Relaxed crystal structures

OsSi2 (C2/m), relaxed in r2SCAN:
{"group": "C2/m", "cell": {"a": 8.643, "b": 2.997, "c": 7.485, "beta": 118.94}, "sites": [["Os", "4i", 0.1552, 0, 0.2022], ["Si", "4i", 0.394, 0, 0.101], ["Si", "4i", 0.1421, 0, 0.5282]]}

IrSi2As3 (P21/m), relaxed in r2SCAN:
{"group": "P2_1/m", "cell": {"a": 5.161, "b": 3.856, "c": 12.136, "beta": 100.82}, "sites": [["Ir", "2e", 0.1832, 0.25, 0.1332], ["As", "2e", 0.1211, 0.25, 0.9264], ["As", "2e", 0.5086, 0.25, 0.8326], ["As", "2e", 0.071, 0.25, 0.3224], ["Si", "2e", 0.2004, 0.25, 0.6624], ["Si", "2e", 0.3719, 0.25, 0.498]]}

Si3O4NF (Cm), relaxed in r2SCAN:
{"group": "Cm", "cell": {"a": 5.182, "b": 9.438, "c": 4.832, "beta": 93.92}, "sites": [["Si", "4b", 0, 0.1615, 0], ["Si", "2a", 0.1307, 0, 0.5068], ["N", "2a", 0.0365, 0, 0.838], ["O", "4b", 0.0263, 0.1379, 0.3341], ["O", "4b", 0.2233, 0.2683, 0.9113], ["F", "2a", 0.4369, 0, 0.5069]]}

Si3O4NCl (Cm), relaxed in r2SCAN:
{"group": "Cm", "cell": {"a": 5.334, "b": 9.413, "c": 4.841, "beta": 90.92}, "sites": [["Si", "4b", 0, 0.1635, 0], ["Si", "2a", 0.109, 0, 0.4978], ["N", "2a", 0.0221, 0, 0.8355], ["O", "4b", 0.0055, 0.1385, 0.3329], ["O", "4b", 0.2418, 0.257, 0.9145], ["Cl", "2a", 0.4881, 0, 0.4594]]}
